Relaxed structures from a DFT study of Co substituting for Cu at the (211) twin boundary in θ-CuAl2

They can include metastable forms and reference structures, such as a clean host or a free molecule. Learned potentials proposed many of the starting structures, and made any amorphous part.

A slab (96 Al, 1 Co and 47 Cu atoms), relaxed in r2SCAN with the first 24 atoms held:
144
Lattice="6.8402 -4.8015 0 1.689 9.603 0 0 0 39.64" pbc="T T F"
Cu 1.571 2.317 17.955
Cu 2.416 7.118 17.955
Al 5.417 0.649 18.338
Al 6.262 5.45 18.338
Al 0.703 0.057 18.611
Al 1.547 4.858 18.611
Al 2.96 -1.743 18.666
Al 3.805 3.059 18.666
Al 6.166 -2.003 18.966
Al 7.01 2.799 18.966
Cu 3.075 0.682 19.226
Cu 3.92 5.484 19.226
Cu 1.445 2.041 20.403
Cu 2.289 6.843 20.403
Al 4.431 -0.789 20.708
Al 5.276 4.013 20.708
Al 5.963 -3.666 20.989
Al 6.808 1.135 20.989
Al 1.511 -0.405 21.178
Al 2.356 4.396 21.178
Al 3.778 1.839 21.382
Al 4.623 6.64 21.382
Cu 6.763 -1.296 21.505
Cu 7.607 3.505 21.505
Cu 6.34 -1.923 6.513
Cu 7.06 2.887 6.523
Al 3.342 1.04 6.851
Al 6.186 0.515 6.969
Al 7.046 5.33 7.022
Al 4.181 5.919 6.994
Al 1.78 3.551 7.114
Al 2.529 8.354 7.062
Al 4.073 -1.571 7.24
Al 4.827 3.228 7.359
Cu 0.926 1.218 7.492
Cu 1.729 6.048 7.454
Cu 2.393 -0.287 8.736
Co 3.26 4.538 8.696
Al 6.265 -2.096 8.995
Al 7.119 2.698 8.994
Al 4.779 0.537 9.304
Al 5.548 5.331 9.336
Al 2.448 2.256 9.404
Al 3.222 6.91 9.438
Al 1.002 4.848 9.625
Al 0.072 0.064 9.66
Cu 3.914 -1.761 9.862
Cu 4.788 3.018 9.893
Cu 5.381 -3.245 11.077
Cu 6.264 1.542 11.069
Al 3.258 4.551 11.186
Al 2.41 -0.252 11.272
Al 0.901 2.406 11.574
Al 1.747 7.214 11.614
Al 5.394 -0.773 11.696
Al 6.258 4.022 11.712
Al 3.918 1.882 12.001
Al 4.737 6.687 12.002
Cu 0.065 0.09 12.216
Cu 0.905 4.875 12.219
Cu 2.414 3.422 13.364
Cu 3.241 8.223 13.395
Al 5.4 -3.168 13.612
Al 6.258 1.627 13.616
Al 3.893 -0.518 13.93
Al 4.744 4.282 13.926
Al 1.567 1.104 13.998
Al 2.412 5.891 14.002
Al 6.897 -1.036 14.342
Al 7.733 3.769 14.345
Cu 3.909 1.952 14.547
Cu 4.749 6.753 14.552
Cu 5.387 0.507 15.746
Cu 6.232 5.309 15.748
Al 2.401 3.468 15.904
Al 3.248 8.274 15.916
Al 6.881 -3.411 16.191
Al 7.724 1.391 16.194
Al 4.512 -1.817 16.406
Al 5.357 2.987 16.407
Al 3.059 0.782 16.671
Al 3.902 5.579 16.674
Cu 6.894 -0.93 16.891
Cu 7.739 3.873 16.897
Cu 5.307 0.255 22.737
Cu 6.152 5.056 22.738
Al 1.436 2.012 22.946
Al 2.281 6.813 22.946
Al 5.289 -2.232 23.384
Al 2.982 -0.616 23.352
Al 6.133 2.569 23.384
Al 3.827 4.186 23.352
Al 7.615 -0.13 23.689
Al 8.46 4.672 23.689
Cu 3.783 1.71 23.921
Cu 4.628 6.512 23.922
Cu 2.275 3.174 25.079
Cu 3.119 7.976 25.079
Al 5.281 0.171 25.29
Al 6.126 4.974 25.29
Al 6.777 -2.48 25.612
Al 7.622 2.321 25.614
Al 2.281 0.709 25.734
Al 3.125 5.51 25.734
Al 3.784 -1.953 26.025
Al 4.629 2.849 26.025
Cu 7.62 -0.155 26.241
Cu 8.465 4.647 26.241
Cu 5.281 -3.49 27.416
Cu 6.125 1.312 27.416
Al 2.283 3.127 27.643
Al 3.128 7.928 27.644
Al 6.115 -1.159 28.041
Al 3.775 0.471 27.962
Al 6.96 3.643 28.041
Al 4.619 5.272 27.961
Al 0.79 0.982 28.366
Al 1.634 5.783 28.366
Cu 3.778 -2.001 28.564
Cu 4.623 2.801 28.564
Cu 2.296 -0.527 29.792
Cu 3.141 4.275 29.792
Al 5.292 -3.509 29.98
Al 6.137 1.292 29.98
Al 0.777 3.424 30.21
Al 1.622 8.225 30.211
Al 3.147 1.789 30.334
Al 3.992 6.59 30.335
Al 4.648 -0.865 30.666
Al 5.493 3.937 30.665
Cu 0.772 0.962 30.916
Cu 1.616 5.764 30.916
Cu 6.136 -2.362 32.164
Cu 6.98 2.44 32.164
Al 2.433 -0.303 32.393
Al 3.278 4.498 32.392
Al 6.933 -0.047 32.587
Al 4.588 1.696 32.649
Al 7.777 4.755 32.587
Al 5.432 6.498 32.651
Al 1.741 2.348 32.752
Al 2.586 7.149 32.752
Cu 4.656 -0.752 33.155
Cu 5.5 4.05 33.155

A slab (96 Al, 1 Co and 47 Cu atoms), relaxed in r2SCAN with the first 24 atoms held:
144
Lattice="6.8402 -4.8015 0 1.689 9.603 0 0 0 39.64" pbc="T T F"
Cu 1.571 2.317 17.955
Cu 2.416 7.118 17.955
Al 5.417 0.649 18.338
Al 6.262 5.45 18.338
Al 0.703 0.057 18.611
Al 1.547 4.858 18.611
Al 2.96 -1.743 18.666
Al 3.805 3.059 18.666
Al 6.166 -2.003 18.966
Al 7.01 2.799 18.966
Cu 3.075 0.682 19.226
Cu 3.92 5.484 19.226
Cu 1.445 2.041 20.403
Cu 2.289 6.843 20.403
Al 4.431 -0.789 20.708
Al 5.276 4.013 20.708
Al 5.963 -3.666 20.989
Al 6.808 1.135 20.989
Al 1.511 -0.405 21.178
Al 2.356 4.396 21.178
Al 3.778 1.839 21.382
Al 4.623 6.64 21.382
Cu 6.763 -1.296 21.505
Cu 7.607 3.505 21.505
Cu 6.272 -1.975 6.479
Cu 7.116 2.827 6.478
Al 3.359 1.126 6.885
Al 4.204 5.928 6.885
Al 6.203 0.475 6.983
Al 7.048 5.276 6.983
Al 1.706 3.534 7.053
Al 2.55 8.335 7.054
Al 4.051 -1.525 7.246
Al 4.896 3.277 7.246
Cu 0.911 1.219 7.473
Cu 1.756 6.02 7.473
Cu 2.389 -0.259 8.721
Cu 3.234 4.543 8.721
Al 6.266 -2.082 8.969
Al 7.11 2.719 8.969
Al 4.764 0.568 9.301
Al 5.609 5.369 9.301
Al 2.396 2.202 9.424
Al 3.24 7.003 9.425
Al 0.068 0.074 9.655
Al 0.913 4.876 9.655
Cu 3.915 -1.747 9.847
Cu 4.76 3.054 9.848
Cu 5.395 -3.219 11.072
Cu 6.24 1.583 11.072
Al 2.409 -0.238 11.269
Al 3.253 4.564 11.269
Al 0.891 2.426 11.59
Al 1.736 7.227 11.591
Al 5.387 -0.747 11.686
Al 6.231 4.055 11.686
Al 3.903 1.904 11.992
Al 4.747 6.706 11.992
Cu 0.053 0.095 12.217
Cu 0.897 4.897 12.217
Cu 2.397 3.426 13.382
Cu 3.241 8.228 13.383
Al 5.398 -3.161 13.615
Al 6.243 1.64 13.616
Al 3.895 -0.515 13.93
Al 4.739 4.287 13.931
Al 1.565 1.103 13.999
Al 2.41 5.904 14
Al 6.888 -1.027 14.345
Al 7.732 3.774 14.345
Cu 3.903 1.956 14.552
Cu 4.747 6.758 14.552
Cu 5.386 0.509 15.749
Cu 6.231 5.311 15.748
Al 2.401 3.474 15.912
Al 3.245 8.276 15.913
Al 6.879 -3.413 16.192
Al 7.723 1.389 16.192
Al 4.513 -1.815 16.406
Al 5.357 2.987 16.405
Al 3.059 0.782 16.673
Al 3.904 5.582 16.673
Cu 6.894 -0.931 16.895
Cu 7.738 3.871 16.895
Cu 5.306 0.256 22.736
Cu 6.149 5.056 22.739
Al 1.436 2.012 22.946
Al 2.28 6.813 22.946
Al 5.286 -2.23 23.38
Al 2.983 -0.617 23.353
Al 6.136 2.569 23.388
Al 3.826 4.185 23.353
Al 7.614 -0.129 23.693
Al 8.459 4.669 23.687
Cu 3.785 1.71 23.926
Cu 4.627 6.512 23.927
Cu 2.277 3.171 25.079
Cu 3.117 7.974 25.08
Al 5.287 0.175 25.294
Al 6.127 4.973 25.292
Al 6.773 -2.479 25.602
Al 7.621 2.317 25.617
Al 2.283 0.704 25.734
Al 3.124 5.509 25.742
Al 3.788 -1.947 26.025
Al 4.636 2.845 26.031
Cu 7.623 -0.165 26.245
Cu 8.469 4.651 26.238
Cu 5.287 -3.487 27.409
Cu 6.134 1.307 27.436
Al 2.297 3.113 27.641
Al 3.118 7.923 27.645
Al 3.783 0.453 27.948
Al 6.113 -1.162 28.037
Al 6.963 3.645 28.018
Al 4.632 5.265 27.968
Al 1.654 5.76 28.347
Al 0.789 0.974 28.378
Cu 3.777 -2.011 28.561
Cu 4.627 2.796 28.562
Cu 2.267 -0.56 29.784
Cu 3.177 4.259 29.814
Al 5.317 -3.482 29.986
Al 6.157 1.321 30.029
Al 0.783 3.411 30.199
Al 1.566 8.189 30.235
Al 3.146 1.748 30.289
Al 4.025 6.585 30.369
Al 4.649 -0.868 30.653
Al 5.549 3.928 30.68
Cu 0.8 0.957 30.947
Cu 1.646 5.736 30.868
Co 6.954 2.47 32.062
Cu 6.193 -2.336 32.195
Al 2.417 -0.413 32.375
Al 3.325 4.609 32.417
Al 7.746 4.715 32.54
Al 6.956 0.07 32.599
Al 4.681 1.707 32.568
Al 1.854 2.399 32.672
Al 5.442 6.526 32.699
Al 2.376 7.136 32.799
Cu 4.668 -0.738 33.138
Cu 5.509 4.056 33.175

A slab (96 Al, 1 Co and 47 Cu atoms), relaxed in r2SCAN with the first 24 atoms held:
144
Lattice="6.8402 -4.8015 0 1.689 9.603 0 0 0 39.64" pbc="T T F"
Cu 1.571 2.317 17.955
Cu 2.416 7.118 17.955
Al 5.417 0.649 18.338
Al 6.262 5.45 18.338
Al 0.703 0.057 18.611
Al 1.547 4.858 18.611
Al 2.96 -1.743 18.666
Al 3.805 3.059 18.666
Al 6.166 -2.003 18.966
Al 7.01 2.799 18.966
Cu 3.075 0.682 19.226
Cu 3.92 5.484 19.226
Cu 1.445 2.041 20.403
Cu 2.289 6.843 20.403
Al 4.431 -0.789 20.708
Al 5.276 4.013 20.708
Al 5.963 -3.666 20.989
Al 6.808 1.135 20.989
Al 1.511 -0.405 21.178
Al 2.356 4.396 21.178
Al 3.778 1.839 21.382
Al 4.623 6.64 21.382
Cu 6.763 -1.296 21.505
Cu 7.607 3.505 21.505
Cu 6.271 -1.971 6.48
Cu 7.116 2.83 6.479
Al 3.357 1.129 6.884
Al 4.204 5.93 6.887
Al 6.203 0.479 6.98
Al 7.047 5.279 6.986
Al 1.706 3.536 7.054
Al 2.551 8.338 7.054
Al 4.051 -1.522 7.247
Al 4.895 3.277 7.248
Cu 0.911 1.221 7.474
Cu 1.756 6.023 7.472
Cu 2.389 -0.256 8.722
Cu 3.233 4.545 8.722
Al 6.266 -2.08 8.97
Al 7.11 2.721 8.969
Al 4.765 0.571 9.3
Al 5.608 5.372 9.303
Al 2.395 2.204 9.426
Al 3.24 7.006 9.425
Al 0.067 0.076 9.656
Al 0.913 4.879 9.655
Cu 3.915 -1.744 9.848
Cu 4.759 3.057 9.85
Cu 5.395 -3.217 11.073
Cu 6.24 1.585 11.072
Al 2.408 -0.235 11.27
Al 3.252 4.566 11.27
Al 0.89 2.428 11.592
Al 1.736 7.229 11.591
Al 5.386 -0.745 11.686
Al 6.231 4.056 11.688
Al 3.902 1.907 11.993
Al 4.747 6.708 11.993
Cu 0.052 0.097 12.218
Cu 0.897 4.899 12.219
Cu 2.396 3.429 13.383
Cu 3.241 8.23 13.383
Al 5.398 -3.16 13.617
Al 6.242 1.642 13.617
Al 3.894 -0.514 13.931
Al 4.739 4.288 13.933
Al 1.565 1.105 13.999
Al 2.409 5.907 14
Al 6.888 -1.026 14.345
Al 7.732 3.776 14.346
Cu 3.902 1.956 14.552
Cu 4.747 6.759 14.553
Cu 5.386 0.509 15.748
Cu 6.231 5.312 15.75
Al 2.402 3.474 15.913
Al 3.245 8.276 15.913
Al 6.878 -3.412 16.192
Al 7.722 1.391 16.193
Al 4.513 -1.814 16.407
Al 5.356 2.987 16.404
Al 3.06 0.782 16.673
Al 3.904 5.583 16.673
Cu 6.894 -0.929 16.896
Cu 7.738 3.872 16.897
Cu 5.306 0.251 22.735
Cu 6.152 5.056 22.741
Al 1.433 2.006 22.941
Al 2.283 6.811 22.948
Al 5.291 -2.234 23.385
Al 2.983 -0.623 23.352
Al 6.13 2.568 23.381
Al 3.829 4.185 23.354
Al 7.612 -0.136 23.681
Al 8.461 4.67 23.694
Cu 3.782 1.703 23.919
Cu 4.631 6.514 23.925
Cu 2.27 3.16 25.07
Cu 3.117 7.97 25.085
Al 5.275 0.153 25.284
Al 6.128 4.991 25.301
Al 6.774 -2.491 25.618
Al 7.632 2.313 25.606
Al 2.282 0.694 25.734
Al 3.127 5.506 25.736
Al 4.635 2.849 25.99
Al 3.763 -1.949 26.063
Cu 7.623 -0.162 26.221
Cu 8.465 4.648 26.245
Cu 5.269 -3.492 27.434
Cu 6.133 1.3 27.394
Al 2.246 3.112 27.632
Al 3.122 7.94 27.672
Al 3.764 0.434 27.943
Al 6.092 -1.16 28.018
Al 6.98 3.622 28.021
Al 4.6 5.298 27.972
Al 0.772 0.965 28.405
Al 1.649 5.787 28.36
Cu 4.587 2.789 28.469
Cu 3.771 -2.002 28.64
Cu 3.122 4.294 29.784
Cu 2.262 -0.557 29.87
Al 6.211 1.268 29.942
Al 5.356 -3.448 29.988
Al 3.123 1.792 30.218
Al 0.732 3.48 30.182
Al 1.568 8.309 30.306
Al 5.483 3.785 30.456
Al 4.275 6.519 30.585
Al 4.652 -0.785 30.727
Cu 0.805 1.073 31.005
Cu 1.71 5.786 30.994
Co 6.204 5.229 32.008
Cu 6.973 2.63 32.164
Cu 6.088 -2.325 32.325
Al 2.41 -0.226 32.463
Al 4.612 1.777 32.46
Al 3.854 4.681 32.547
Al 6.859 0.099 32.551
Al 1.942 2.749 32.567
Al 2.545 7.094 32.906
Al 8.242 4.714 32.983
Al 5.258 6.943 33.212
Cu 4.652 -0.521 33.269

A slab (96 Al and 48 Cu atoms), relaxed in r2SCAN with the first 24 atoms held:
144
Lattice="6.8402 -4.8015 0 1.689 9.603 0 0 0 39.64" pbc="T T F"
Cu 1.571 2.317 17.955
Cu 2.416 7.118 17.955
Al 5.417 0.649 18.338
Al 6.262 5.45 18.338
Al 0.703 0.057 18.611
Al 1.547 4.858 18.611
Al 2.96 -1.743 18.666
Al 3.805 3.059 18.666
Al 6.166 -2.003 18.966
Al 7.01 2.799 18.966
Cu 3.075 0.682 19.226
Cu 3.92 5.484 19.226
Cu 1.445 2.041 20.403
Cu 2.289 6.843 20.403
Al 4.431 -0.789 20.708
Al 5.276 4.013 20.708
Al 5.963 -3.666 20.989
Al 6.808 1.135 20.989
Al 1.511 -0.405 21.178
Al 2.356 4.396 21.178
Al 3.778 1.839 21.382
Al 4.623 6.64 21.382
Cu 6.763 -1.296 21.505
Cu 7.607 3.505 21.505
Cu 6.273 -1.972 6.479
Cu 7.117 2.829 6.478
Al 3.36 1.129 6.884
Al 4.207 5.931 6.888
Al 6.205 0.478 6.98
Al 7.049 5.278 6.985
Al 1.708 3.536 7.054
Al 2.551 8.338 7.055
Al 4.053 -1.521 7.246
Al 4.897 3.277 7.248
Cu 0.913 1.221 7.474
Cu 1.758 6.023 7.472
Cu 2.391 -0.256 8.721
Cu 3.235 4.545 8.722
Al 6.268 -2.08 8.969
Al 7.112 2.722 8.969
Al 4.767 0.571 9.3
Al 5.611 5.371 9.303
Al 2.397 2.204 9.425
Al 3.241 7.006 9.427
Al 0.07 0.076 9.656
Al 0.914 4.878 9.655
Cu 3.917 -1.744 9.848
Cu 4.761 3.057 9.849
Cu 5.397 -3.216 11.072
Cu 6.242 1.585 11.071
Al 2.41 -0.235 11.269
Al 3.254 4.566 11.27
Al 0.892 2.428 11.592
Al 1.737 7.229 11.592
Al 5.388 -0.745 11.686
Al 6.233 4.056 11.688
Al 3.904 1.906 11.993
Al 4.749 6.708 11.993
Cu 0.054 0.097 12.218
Cu 0.898 4.899 12.218
Cu 2.398 3.429 13.383
Cu 3.243 8.23 13.383
Al 5.399 -3.161 13.616
Al 6.244 1.642 13.616
Al 3.896 -0.514 13.931
Al 4.741 4.288 13.932
Al 1.567 1.105 14
Al 2.411 5.907 14
Al 6.889 -1.026 14.345
Al 7.734 3.776 14.345
Cu 3.904 1.957 14.551
Cu 4.748 6.759 14.552
Cu 5.387 0.51 15.75
Cu 6.232 5.312 15.749
Al 2.403 3.474 15.913
Al 3.245 8.275 15.913
Al 6.879 -3.412 16.192
Al 7.722 1.391 16.193
Al 4.514 -1.815 16.407
Al 5.356 2.988 16.405
Al 3.059 0.782 16.672
Al 3.904 5.583 16.673
Cu 6.895 -0.93 16.895
Cu 7.739 3.872 16.896
Cu 5.305 0.252 22.738
Cu 6.152 5.055 22.74
Al 1.431 2.008 22.942
Al 2.285 6.811 22.947
Al 5.29 -2.233 23.384
Al 2.982 -0.625 23.353
Al 6.131 2.566 23.381
Al 3.827 4.183 23.35
Al 7.614 -0.131 23.683
Al 8.462 4.665 23.692
Cu 3.78 1.702 23.923
Cu 4.632 6.51 23.922
Cu 2.272 3.168 25.068
Cu 3.123 7.963 25.09
Al 5.277 0.152 25.291
Al 6.126 4.978 25.296
Al 6.779 -2.49 25.614
Al 7.625 2.312 25.606
Al 2.28 0.696 25.735
Al 3.131 5.5 25.733
Al 4.634 2.849 25.997
Al 3.779 -1.967 26.054
Cu 7.624 -0.159 26.229
Cu 8.463 4.637 26.238
Cu 5.279 -3.503 27.421
Cu 6.134 1.301 27.405
Al 2.258 3.136 27.63
Al 3.135 7.916 27.657
Al 3.793 0.417 27.925
Al 6.128 -1.176 28.036
Al 6.972 3.629 28.043
Al 4.606 5.285 27.992
Al 0.799 0.961 28.351
Al 1.638 5.792 28.381
Cu 4.585 2.781 28.485
Cu 3.807 -2.05 28.64
Cu 2.32 -0.565 29.774
Cu 3.124 4.306 29.788
Al 5.349 -3.575 29.998
Al 6.173 1.246 29.955
Al 3.11 1.792 30.216
Al 0.75 3.448 30.225
Al 1.667 8.217 30.25
Al 5.443 3.771 30.503
Al 4.159 6.583 30.617
Al 4.673 -0.865 30.713
Cu 0.828 1.009 30.885
Cu 1.642 5.764 30.993
Cu 6.893 2.611 32.145
Cu 5.975 5.273 32.203
Cu 6.078 -2.419 32.272
Al 2.373 -0.352 32.345
Al 4.566 1.661 32.456
Al 3.528 4.611 32.48
Al 6.827 0.023 32.567
Al 1.833 2.48 32.677
Al 8.216 4.726 32.823
Al 2.357 7.076 32.965
Cu 4.599 -0.68 33.234
Al 4.928 6.929 33.483
